Relaxed structures: R-3m KPrS2(10-14) on P63/mmc BN(0001)

2 cells of KPrS2(10-14) on 14 of BN(0001), with [1-210] along [1-100]; the film is strained by +3.0% and −0.1% in the plane and −0.4% along its normal. The learned potential PET-MAD placed the film on the substrate, for up to three pairs of terminations. DFT then relaxed up to 6 Å on each side of the interface, with the rest of the substrate held and the rest of the film rigid, and the same atoms of each slab alone.

The interface (84 B, 12 K, 84 N, 12 Pr and 24 S atoms), relaxed in r2SCAN+rVV10:
216
Lattice="0 4.3341 0 -17.516 0 0 0 0 50.4" pbc="T T F"
N -16.248 0.723 7.456
N -13.746 0.723 7.456
N -11.244 0.723 7.456
N -8.742 0.723 7.456
N -6.239 0.723 7.456
N -3.737 0.723 7.456
N -1.235 0.723 7.456
B -17.499 1.445 7.456
B -14.997 1.445 7.456
B -12.495 1.445 7.456
B -9.992 1.445 7.456
B -7.49 1.445 7.456
B -4.988 1.445 7.456
B -2.486 1.445 7.456
N -17.5 2.89 7.456
N -14.997 2.89 7.456
N -12.495 2.89 7.456
N -9.993 2.89 7.456
N -7.49 2.89 7.456
N -4.988 2.89 7.456
N -2.486 2.89 7.456
B -16.248 3.612 7.456
B -13.746 3.612 7.456
B -11.244 3.612 7.456
B -8.741 3.612 7.456
B -6.239 3.612 7.456
B -3.737 3.612 7.456
B -1.234 3.612 7.456
B -16.274 0.713 10.779
B -13.772 0.713 10.779
B -11.27 0.713 10.779
B -8.768 0.713 10.779
B -6.265 0.713 10.779
B -3.763 0.713 10.779
B -1.261 0.713 10.779
N -15.023 1.436 10.779
N -12.521 1.436 10.779
N -10.019 1.436 10.779
N -7.517 1.436 10.779
N -5.014 1.436 10.779
N -2.512 1.436 10.779
N -0.01 1.436 10.779
B -15.023 2.88 10.779
B -12.521 2.88 10.779
B -10.019 2.88 10.779
B -7.516 2.88 10.779
B -5.014 2.88 10.779
B -2.512 2.88 10.779
B -0.01 2.88 10.779
N -16.275 3.603 10.779
N -13.772 3.603 10.779
N -11.27 3.603 10.779
N -8.768 3.603 10.779
N -6.266 3.603 10.779
N -3.763 3.603 10.779
N -1.261 3.603 10.779
N -16.265 0.722 14.148
N -13.763 0.722 14.148
N -11.26 0.722 14.148
N -8.758 0.722 14.148
N -6.256 0.722 14.148
N -3.753 0.722 14.148
N -1.251 0.722 14.148
B -15.014 1.445 14.148
B -12.511 1.445 14.148
B -10.009 1.445 14.148
B -7.507 1.445 14.148
B -5.005 1.445 14.148
B -2.502 1.445 14.148
B 0 1.445 14.148
N -15.014 2.889 14.148
N -12.511 2.889 14.148
N -10.009 2.889 14.148
N -7.507 2.889 14.148
N -5.005 2.889 14.148
N -2.502 2.889 14.148
N 0 2.889 14.148
B -16.265 3.612 14.148
B -13.763 3.612 14.148
B -11.26 3.612 14.148
B -8.758 3.612 14.148
B -6.256 3.612 14.148
B -3.753 3.612 14.148
B -1.251 3.612 14.148
B -16.265 0.722 17.384
B -13.763 0.722 17.384
B -11.26 0.722 17.384
B -8.758 0.722 17.384
B -6.256 0.722 17.384
B -3.753 0.722 17.384
B -1.251 0.722 17.384
N -15.014 1.445 17.384
N -12.511 1.445 17.384
N -10.009 1.445 17.384
N -7.507 1.445 17.384
N -5.005 1.445 17.384
N -2.502 1.445 17.384
N 0 1.445 17.384
B -15.014 2.889 17.384
B -12.511 2.889 17.384
B -10.009 2.889 17.384
B -7.507 2.889 17.384
B -5.005 2.889 17.384
B -2.502 2.889 17.384
B 0 2.889 17.384
N -16.265 3.612 17.384
N -13.763 3.612 17.384
N -11.26 3.612 17.384
N -8.758 3.612 17.384
N -6.256 3.612 17.384
N -3.753 3.612 17.384
N -1.251 3.612 17.384
N -16.254 0.729 20.714
N -13.752 0.729 20.716
N -11.25 0.729 20.713
N -8.748 0.729 20.717
N -6.245 0.728 20.722
N -3.743 0.728 20.72
N -1.241 0.729 20.711
B -17.506 1.451 20.711
B -15.003 1.451 20.714
B -12.501 1.451 20.712
B -9.999 1.451 20.714
B -7.496 1.451 20.719
B -4.994 1.451 20.721
B -2.492 1.451 20.715
N -17.506 2.896 20.711
N -15.004 2.896 20.714
N -12.501 2.896 20.713
N -9.998 2.896 20.712
N -7.497 2.896 20.72
N -4.994 2.896 20.721
N -2.492 2.895 20.713
B -16.255 3.618 20.712
B -13.752 3.618 20.714
B -11.25 3.618 20.713
B -8.748 3.618 20.716
B -6.246 3.618 20.721
B -3.743 3.618 20.718
B -1.241 3.618 20.712
B -16.252 0.722 24.043
B -11.244 0.719 24.033
B -8.75 0.721 24.031
B -3.74 0.722 24.024
B -1.241 0.719 24.021
N -9.997 1.444 24.014
N -2.491 1.443 24.019
B -17.508 2.89 24.041
B -10.001 2.889 24.045
B -2.487 2.889 24.04
N -11.251 3.611 24.007
N -6.245 3.612 24.038
N -1.238 3.612 23.996
B -13.753 0.72 24.063
B -6.243 0.72 24.052
N -17.504 1.443 24.053
N -15.002 1.444 24.055
N -12.499 1.442 24.101
N -7.496 1.442 24.071
N -4.991 1.443 24.053
B -15.001 2.889 24.073
B -12.497 2.89 24.061
B -7.494 2.89 24.056
B -4.994 2.89 24.057
N -16.253 3.611 24.067
N -13.75 3.611 24.056
N -8.746 3.611 24.054
N -3.742 3.612 24.051
K -16.92 0.665 27.436
K -8.148 0.663 27.431
S -10.636 2.833 27.456
S -1.875 2.832 27.465
Pr -12.45 0.671 27.69
Pr -3.682 0.661 27.723
S -14.434 2.833 27.681
S -5.665 2.832 27.688
S -12.632 0.663 30.443
S -3.873 0.66 30.465
Pr -14.604 2.829 30.529
Pr -5.849 2.827 30.536
K -10.177 2.826 30.573
K -1.413 2.825 30.581
S -16.515 0.661 30.699
S -7.757 0.66 30.698
S -14.613 2.844 33.426
S -5.855 2.844 33.426
Pr -16.567 0.653 33.577
K -12.19 0.651 33.577
Pr -7.809 0.653 33.577
K -3.432 0.651 33.577
S -9.767 2.792 33.729
S -1.009 2.792 33.729
S -16.629 0.677 36.447
S -7.871 0.677 36.447
K -14.207 2.818 36.598
Pr -9.826 2.82 36.598
K -5.449 2.818 36.598
Pr -1.068 2.82 36.598
S -11.783 0.625 36.75
S -3.025 0.625 36.75
S -9.931 2.809 39.505
S -1.173 2.809 39.505
K -16.284 0.644 39.646
K -7.526 0.644 39.646
Pr -11.867 0.642 39.662
Pr -3.109 0.642 39.662
S -13.861 2.809 39.759
S -5.103 2.809 39.759
S -12.046 0.641 42.52
S -3.288 0.641 42.52
Pr -14.047 2.805 42.551
Pr -5.289 2.805 42.551
K -9.548 2.808 42.731
K -0.79 2.808 42.731
S -15.855 0.643 42.794
S -7.097 0.643 42.794

The strained slab of R-3m KPrS2(10-14) alone (12 K, 12 Pr and 24 S atoms), relaxed in r2SCAN+rVV10:
48
Lattice="0 4.3341 0 -17.516 0 0 0 0 28.8" pbc="T T F"
K -16.972 0.646 6.74
K -8.215 0.646 6.741
S -10.695 2.813 6.738
S -1.937 2.813 6.738
Pr -12.494 0.645 7.032
Pr -3.736 0.646 7.032
S -14.479 2.813 7
S -5.721 2.813 7
S -12.687 0.645 9.772
S -3.929 0.645 9.772
Pr -14.669 2.812 9.843
Pr -5.911 2.813 9.843
K -10.229 2.809 9.87
K -1.472 2.811 9.87
S -16.578 0.645 10
S -7.82 0.645 10
S -14.706 2.828 12.735
S -5.948 2.828 12.735
Pr -16.66 0.637 12.886
K -12.284 0.634 12.886
Pr -7.902 0.637 12.886
K -3.526 0.634 12.886
S -9.86 2.776 13.038
S -1.102 2.776 13.038
S -16.723 0.66 15.756
S -7.965 0.66 15.756
K -14.3 2.801 15.907
Pr -9.919 2.804 15.907
K -5.542 2.801 15.907
Pr -1.161 2.804 15.907
S -11.877 0.609 16.06
S -3.119 0.609 16.06
S -10.024 2.792 18.814
S -1.266 2.792 18.814
K -16.377 0.628 18.955
Pr -11.961 0.626 18.971
K -7.619 0.628 18.955
Pr -3.203 0.626 18.971
S -13.954 2.793 19.068
S -5.196 2.793 19.068
S -12.14 0.625 21.829
S -3.382 0.625 21.829
Pr -14.14 2.789 21.86
Pr -5.382 2.789 21.86
K -9.641 2.791 22.04
K -0.883 2.791 22.04
S -15.948 0.627 22.102
S -7.19 0.627 22.102
